Relaxed structures: P6/mmm SrPd5(10-10) on I41/a BaMoO4(001)

4 cells of SrPd5(10-10) on 3 of BaMoO4(001), with [1-210] along [100]; the film is strained by +3.7% and −4.5% in the plane and +1.2% along its normal. The learned potential PET-MAD placed the film on the substrate, for up to three pairs of terminations. DFT then relaxed up to 6 Å on each side of the interface, with the rest of the substrate held and the rest of the film rigid, and the same atoms of each slab alone.

The interface (18 Ba, 18 Mo, 72 O, 60 Pd and 12 Sr atoms), relaxed in r2SCAN+rVV10:
180
Lattice="5.5882 0 0 0 16.7646 0 0 0 46.08" pbc="T T F"
O 4.354 2.029 7.004
O 1.219 3.564 7.003
O 4.354 7.617 7.004
O 1.219 9.152 7.003
O 4.354 13.205 7.004
O 1.219 14.741 7.003
Ba 2.793 -0.001 7.94
Ba 2.793 5.587 7.94
Ba 2.793 11.176 7.94
Mo 5.584 2.792 7.995
Mo 5.584 8.38 7.995
Mo 5.584 13.969 7.995
O 0.779 1.482 8.933
O 4.805 4.098 8.942
O 0.779 7.07 8.933
O 4.805 9.687 8.942
O 0.779 12.658 8.933
O 4.805 15.275 8.942
O 3.495 1.492 10.105
O 2.093 4.094 10.105
O 3.495 7.08 10.105
O 2.093 9.683 10.105
O 3.495 12.669 10.105
O 2.093 15.271 10.105
Ba 5.588 0.001 11.085
Mo 2.795 2.794 11.087
Ba 5.588 5.589 11.085
Mo 2.795 8.382 11.087
Ba 5.588 11.177 11.085
Mo 2.795 13.97 11.087
O 1.496 2.102 12.078
O 4.093 3.486 12.078
O 1.496 7.69 12.078
O 4.093 9.074 12.078
O 1.496 13.278 12.078
O 4.093 14.663 12.078
O 4.093 0.692 13.249
O 1.496 4.896 13.249
O 4.093 6.28 13.249
O 1.496 10.484 13.249
O 4.093 11.868 13.249
O 1.496 16.073 13.249
Mo 2.794 0 14.242
Ba 0 2.794 14.242
Mo 2.794 5.588 14.242
Ba 0 8.382 14.242
Mo 2.794 11.176 14.242
Ba 0 13.97 14.242
O 2.102 1.299 15.234
O 3.486 4.29 15.234
O 2.102 6.887 15.234
O 3.486 9.878 15.234
O 2.102 12.475 15.234
O 3.486 15.466 15.234
O 4.896 1.299 16.406
O 0.692 4.29 16.406
O 4.896 6.887 16.406
O 0.692 9.878 16.406
O 4.896 12.475 16.406
O 0.692 15.466 16.406
Mo 0 0 17.398
Ba 2.794 2.794 17.398
Mo 0 5.588 17.398
Ba 2.794 8.382 17.398
Mo 0 11.176 17.398
Ba 2.794 13.97 17.398
O 1.299 0.692 18.391
O 4.29 4.896 18.391
O 1.299 6.28 18.391
O 4.29 10.484 18.391
O 1.299 11.868 18.391
O 4.29 16.073 18.391
O 4.29 2.102 19.562
O 1.299 3.486 19.562
O 4.29 7.69 19.562
O 1.299 9.074 19.562
O 4.29 13.278 19.562
O 1.299 14.663 19.562
Ba 2.795 5.587 20.508
Ba 2.808 11.193 20.539
Ba 2.782 16.746 20.538
Mo 5.586 2.796 20.558
Mo 0.004 8.379 20.558
Mo 0.001 13.97 20.563
O 0.773 7.126 21.548
O 0.731 12.682 21.544
O 4.86 15.258 21.545
O 0.694 1.496 21.557
O 4.819 4.049 21.55
O 4.899 9.679 21.559
O 1.909 4.036 22.495
O 3.687 7.14 22.492
O 3.493 1.407 22.702
O 2.105 9.77 22.708
O 3.674 12.743 22.665
O 1.921 15.197 22.668
Mo 2.703 2.801 23.499
Mo 2.897 8.374 23.5
Mo 2.799 13.969 23.611
Ba 5.578 0.036 23.742
Ba 0.017 11.14 23.742
Ba 0.004 5.588 23.764
O 3.852 3.663 24.525
O 1.749 7.51 24.526
O 1.51 2.184 24.67
O 4.092 8.986 24.671
O 1.694 13.077 24.697
O 3.906 14.859 24.697
Pd 0.004 13.968 26.532
Pd 0.063 1.385 26.559
Pd 0.005 5.586 26.62
Pd 5.528 9.786 26.558
Sr 2.72 3.445 26.828
Sr 2.878 7.724 26.829
Sr 2.61 11.922 26.867
Sr 2.988 16.013 26.867
Pd 5.417 3.489 28.222
Pd 0.181 7.682 28.222
Pd 5.354 11.869 28.161
Pd 0.244 16.067 28.161
Pd 4.186 1.27 28.924
Pd 1.412 9.902 28.922
Pd 1.392 1.506 29.004
Pd 1.409 5.477 28.985
Pd 4.189 5.694 28.986
Pd 4.205 9.666 29.005
Pd 1.395 13.841 28.95
Pd 4.202 14.095 28.951
Pd 2.967 3.484 29.841
Pd 2.631 7.687 29.842
Pd 2.995 11.878 29.842
Pd 2.603 16.058 29.842
Pd 2.832 1.391 31.349
Pd 2.765 9.78 31.349
Sr 0.075 11.873 31.335
Pd 2.799 13.968 31.346
Sr 5.523 16.064 31.335
Sr 0.065 3.492 31.352
Pd 2.799 5.586 31.357
Sr 5.533 7.679 31.352
Pd 2.799 3.49 32.916
Pd 2.799 7.681 32.916
Pd 2.799 11.872 32.916
Pd 2.799 16.064 32.916
Pd 1.404 1.393 33.702
Pd 4.197 1.395 33.699
Pd 1.404 5.585 33.702
Pd 4.197 5.586 33.699
Pd 1.404 9.776 33.702
Pd 4.197 9.777 33.699
Pd 1.404 13.967 33.702
Pd 4.197 13.968 33.699
Pd 0.003 3.49 34.464
Pd 0.003 7.681 34.464
Pd 0.003 11.872 34.464
Pd 0.003 16.063 34.464
Pd 0.009 1.394 36.032
Sr 2.798 3.493 36.05
Pd 0.009 5.585 36.032
Sr 2.798 7.685 36.05
Pd 0.009 9.776 36.032
Sr 2.798 11.876 36.05
Pd 0.009 13.967 36.032
Sr 2.798 16.067 36.05
Pd 0.008 3.489 37.722
Pd 0.008 7.681 37.722
Pd 0.008 11.872 37.722
Pd 0.008 16.063 37.722
Pd 1.447 1.393 38.32
Pd 4.155 1.393 38.315
Pd 1.447 5.585 38.32
Pd 4.155 5.584 38.315
Pd 1.447 9.776 38.32
Pd 4.155 9.775 38.315
Pd 1.447 13.967 38.32
Pd 4.155 13.967 38.315
Pd 2.8 3.488 39.068
Pd 2.8 7.679 39.068
Pd 2.8 11.87 39.068
Pd 2.8 16.062 39.068

The strained slab of P6/mmm SrPd5(10-10) alone (60 Pd and 12 Sr atoms), relaxed in r2SCAN+rVV10:
72
Lattice="5.5882 0 0 0 16.7646 0 0 0 25.6" pbc="T T F"
Pd 0.003 1.395 6.563
Pd 0.006 5.586 6.563
Pd 0.006 9.777 6.563
Pd 0.006 13.968 6.563
Sr 2.662 3.489 6.786
Sr 2.937 7.68 6.786
Sr 2.66 11.871 6.786
Sr 2.94 16.062 6.786
Pd 5.371 3.49 8.133
Pd 0.227 7.681 8.133
Pd 5.369 11.872 8.132
Pd 0.23 16.064 8.131
Pd 4.201 1.274 8.94
Pd 1.397 1.516 8.939
Pd 1.398 5.466 8.939
Pd 4.202 5.706 8.94
Pd 4.202 9.656 8.94
Pd 1.397 9.898 8.939
Pd 1.398 13.847 8.939
Pd 4.202 14.09 8.94
Pd 2.977 3.49 9.783
Pd 2.621 7.681 9.783
Pd 2.978 11.873 9.783
Pd 2.62 16.064 9.783
Pd 2.798 1.395 11.309
Sr 0.065 3.491 11.305
Pd 2.799 5.586 11.309
Sr 5.532 7.682 11.305
Pd 2.798 9.777 11.309
Sr 0.066 11.873 11.305
Pd 2.799 13.968 11.309
Sr 5.531 16.065 11.305
Pd 2.797 3.49 12.873
Pd 2.797 7.682 12.873
Pd 2.797 11.873 12.873
Pd 2.797 16.064 12.873
Pd 1.402 1.394 13.659
Pd 4.196 1.395 13.656
Pd 1.402 5.585 13.659
Pd 4.196 5.586 13.656
Pd 1.402 9.776 13.659
Pd 4.196 9.777 13.656
Pd 1.402 13.967 13.659
Pd 4.196 13.969 13.656
Pd 0.002 3.49 14.421
Pd 0.002 7.681 14.421
Pd 0.002 11.872 14.421
Pd 0.002 16.064 14.421
Pd 0.007 1.394 15.989
Sr 2.796 3.494 16.007
Pd 0.007 5.585 15.989
Sr 2.796 7.685 16.007
Pd 0.007 9.777 15.989
Sr 2.796 11.876 16.007
Pd 0.007 13.968 15.989
Sr 2.796 16.067 16.007
Pd 0.007 3.49 17.679
Pd 0.007 7.681 17.679
Pd 0.007 11.872 17.679
Pd 0.007 16.063 17.679
Pd 1.445 1.393 18.277
Pd 4.153 1.393 18.272
Pd 1.445 5.585 18.277
Pd 4.153 5.584 18.272
Pd 1.445 9.776 18.277
Pd 4.153 9.775 18.272
Pd 1.445 13.967 18.277
Pd 4.153 13.967 18.272
Pd 2.799 3.488 19.025
Pd 2.799 7.679 19.025
Pd 2.799 11.871 19.025
Pd 2.799 16.062 19.025

The interface (18 Ba, 18 Mo, 72 O, 60 Pd and 12 Sr atoms), relaxed in r2SCAN+rVV10:
180
Lattice="5.5882 0 0 0 16.7646 0 0 0 44.8" pbc="T T F"
O 4.354 2.029 6.544
O 1.219 3.564 6.543
O 4.354 7.617 6.544
O 1.219 9.152 6.543
O 4.354 13.205 6.544
O 1.219 14.741 6.543
Ba 2.793 -0.001 7.479
Mo 5.584 2.792 7.535
Ba 2.793 5.587 7.479
Mo 5.584 8.38 7.535
Ba 2.793 11.176 7.479
Mo 5.584 13.969 7.535
O 0.779 1.482 8.473
O 4.805 4.098 8.482
O 0.779 7.07 8.473
O 4.805 9.687 8.482
O 0.779 12.658 8.473
O 4.805 15.275 8.482
O 3.495 1.492 9.644
O 2.093 4.094 9.644
O 3.495 7.08 9.644
O 2.093 9.683 9.644
O 3.495 12.669 9.644
O 2.093 15.271 9.644
Ba 5.588 0.001 10.624
Mo 2.795 2.794 10.627
Ba 5.588 5.589 10.624
Mo 2.795 8.382 10.627
Ba 5.588 11.177 10.624
Mo 2.795 13.97 10.627
O 1.496 2.102 11.617
O 4.093 3.486 11.617
O 1.496 7.69 11.617
O 4.093 9.074 11.617
O 1.496 13.278 11.617
O 4.093 14.663 11.617
O 4.093 0.692 12.789
O 1.496 4.896 12.789
O 4.093 6.28 12.789
O 1.496 10.484 12.789
O 4.093 11.868 12.789
O 1.496 16.073 12.789
Mo 2.794 0 13.781
Ba 0 2.794 13.781
Mo 2.794 5.588 13.781
Ba 0 8.382 13.781
Mo 2.794 11.176 13.781
Ba 0 13.97 13.781
O 2.102 1.299 14.774
O 3.486 4.29 14.774
O 2.102 6.887 14.774
O 3.486 9.878 14.774
O 2.102 12.475 14.774
O 3.486 15.466 14.774
O 4.896 1.299 15.945
O 0.692 4.29 15.945
O 4.896 6.887 15.945
O 0.692 9.878 15.945
O 4.896 12.475 15.945
O 0.692 15.466 15.945
Mo 0 0 16.938
Ba 2.794 2.794 16.938
Mo 0 5.588 16.938
Ba 2.794 8.382 16.938
Mo 0 11.176 16.938
Ba 2.794 13.97 16.938
O 1.299 0.692 17.93
O 4.29 4.896 17.93
O 1.299 6.28 17.93
O 4.29 10.484 17.93
O 1.299 11.868 17.93
O 4.29 16.073 17.93
O 4.29 2.102 19.101
O 1.299 3.486 19.101
O 4.29 7.69 19.101
O 1.299 9.074 19.101
O 4.29 13.278 19.101
O 1.299 14.663 19.101
Ba 2.791 5.582 20.041
Mo 0.001 2.791 20.098
Mo 5.587 8.385 20.097
Ba 2.795 11.182 20.074
Mo 0 13.97 20.101
Ba 2.796 16.761 20.065
O 0.709 1.492 21.074
O 4.887 4.072 21.105
O 0.707 7.111 21.108
O 4.89 9.691 21.071
O 0.714 12.685 21.095
O 4.872 15.255 21.096
O 2.047 4.11 22.127
O 3.543 7.062 22.091
O 3.553 1.472 22.179
O 2.068 9.718 22.214
O 3.602 12.71 22.183
O 1.985 15.245 22.16
Mo 2.76 2.793 23.069
Mo 2.858 8.37 23.064
Mo 2.788 13.982 23.11
Ba 0.004 0.007 23.329
Ba 0.002 5.593 23.347
Ba 5.585 11.17 23.343
O 4.252 9.028 23.934
O 1.415 2.081 23.968
O 4.031 3.529 24.111
O 1.598 7.612 24.108
O 1.569 13.192 24.146
O 3.975 14.802 24.164
Pd 2.652 11.898 25.636
Pd 2.962 16.178 25.637
Pd 2.561 3.634 25.736
Pd 3.069 7.712 25.726
Pd 4.208 1.597 26.546
Pd 1.396 9.725 26.533
Pd 1.496 1.323 26.561
Pd 4.17 5.482 26.634
Pd 1.463 5.857 26.646
Pd 4.096 10.015 26.613
Pd 4.185 13.939 26.554
Pd 1.456 14.141 26.577
Pd 0.269 3.568 27.182
Pd 5.346 7.764 27.186
Pd 0.135 11.945 27.189
Pd 5.492 16.142 27.173
Pd 0.05 1.466 28.841
Pd 0.006 9.854 28.849
Sr 2.836 11.978 28.81
Pd 0.011 14.049 28.85
Sr 2.792 16.126 28.802
Sr 2.876 3.531 28.864
Pd 0.019 5.664 28.872
Sr 2.75 7.795 28.869
Pd 0.043 3.562 30.421
Pd 5.586 7.763 30.428
Pd 0.027 11.95 30.413
Pd 0.015 16.143 30.417
Pd 1.419 1.473 31.194
Pd 4.214 1.471 31.196
Pd 1.419 5.664 31.194
Pd 4.214 5.663 31.196
Pd 1.419 9.855 31.194
Pd 4.214 9.854 31.196
Pd 1.419 14.046 31.194
Pd 4.214 14.045 31.196
Pd 2.814 3.568 31.979
Pd 2.814 7.76 31.979
Pd 2.814 11.951 31.979
Pd 2.814 16.142 31.979
Pd 2.818 1.473 33.536
Sr 0.02 3.575 33.536
Pd 2.818 5.664 33.536
Sr 0.02 7.767 33.536
Pd 2.818 9.855 33.536
Sr 0.02 11.958 33.536
Pd 2.818 14.046 33.536
Sr 0.02 16.149 33.536
Pd 2.813 3.568 35.071
Pd 2.813 7.759 35.071
Pd 2.813 11.95 35.071
Pd 2.813 16.142 35.071
Pd 1.418 1.472 35.9
Pd 4.212 1.473 35.903
Pd 1.418 5.664 35.9
Pd 4.212 5.664 35.903
Pd 1.418 9.855 35.9
Pd 4.212 9.855 35.903
Pd 1.418 14.046 35.9
Pd 4.212 14.046 35.903
Pd 0.02 3.569 36.704
Pd 0.02 7.76 36.704
Pd 0.02 11.951 36.704
Pd 0.02 16.142 36.704
Sr 2.816 3.57 38.056
Sr 2.816 7.761 38.056
Sr 2.816 11.953 38.056
Sr 2.816 16.144 38.056
Pd 0.019 1.474 38.279
Pd 0.019 5.665 38.279
Pd 0.019 9.856 38.279
Pd 0.019 14.047 38.279

The strained slab of P6/mmm SrPd5(10-10) alone (60 Pd and 12 Sr atoms), relaxed in r2SCAN+rVV10:
72
Lattice="5.5882 0 0 0 16.7646 0 0 0 25.6" pbc="T T F"
Pd 2.65 3.563 6.593
Pd 2.992 7.755 6.582
Pd 2.648 11.946 6.591
Pd 2.993 16.136 6.581
Pd 1.47 1.354 7.344
Pd 4.165 1.572 7.347
Pd 4.165 5.554 7.346
Pd 1.471 5.771 7.345
Pd 1.47 9.738 7.345
Pd 4.165 9.956 7.346
Pd 4.166 13.934 7.346
Pd 1.471 14.153 7.346
Pd 0.161 3.563 7.895
Pd 5.474 7.755 7.924
Pd 0.162 11.945 7.899
Pd 5.474 16.137 7.924
Pd 0.023 1.476 9.603
Sr 2.848 3.564 9.607
Pd 0.023 5.651 9.603
Sr 2.784 7.755 9.607
Pd 0.023 9.857 9.604
Sr 2.849 11.946 9.606
Pd 0.023 14.034 9.604
Sr 2.784 16.138 9.607
Pd 0.035 3.563 11.184
Pd 0.009 7.754 11.17
Pd 0.034 11.946 11.184
Pd 0.009 16.137 11.17
Pd 1.419 1.469 11.947
Pd 4.214 1.467 11.95
Pd 1.419 5.66 11.947
Pd 4.214 5.658 11.95
Pd 4.214 9.849 11.95
Pd 1.419 9.851 11.947
Pd 1.419 14.042 11.947
Pd 4.214 14.041 11.95
Pd 2.814 3.564 12.732
Pd 2.814 7.755 12.732
Pd 2.814 11.947 12.732
Pd 2.814 16.138 12.732
Pd 2.818 1.468 14.29
Sr 0.021 3.571 14.29
Pd 2.818 5.66 14.29
Sr 0.021 7.762 14.29
Pd 2.818 9.851 14.29
Sr 0.021 11.954 14.29
Pd 2.818 14.042 14.29
Sr 0.021 16.145 14.29
Pd 2.814 3.564 15.824
Pd 2.814 7.755 15.824
Pd 2.814 11.946 15.824
Pd 2.814 16.137 15.824
Pd 1.418 1.468 16.653
Pd 4.212 1.469 16.657
Pd 1.418 5.659 16.653
Pd 4.212 5.66 16.657
Pd 1.418 9.851 16.653
Pd 4.212 9.851 16.657
Pd 1.418 14.042 16.653
Pd 4.212 14.042 16.657
Pd 0.02 3.564 17.457
Pd 0.02 7.755 17.457
Pd 0.02 11.947 17.457
Pd 0.02 16.138 17.457
Sr 2.816 3.566 18.81
Sr 2.816 7.757 18.81
Sr 2.816 11.948 18.81
Sr 2.816 16.139 18.81
Pd 0.019 1.47 19.033
Pd 0.019 5.661 19.033
Pd 0.019 9.852 19.033
Pd 0.019 14.043 19.033
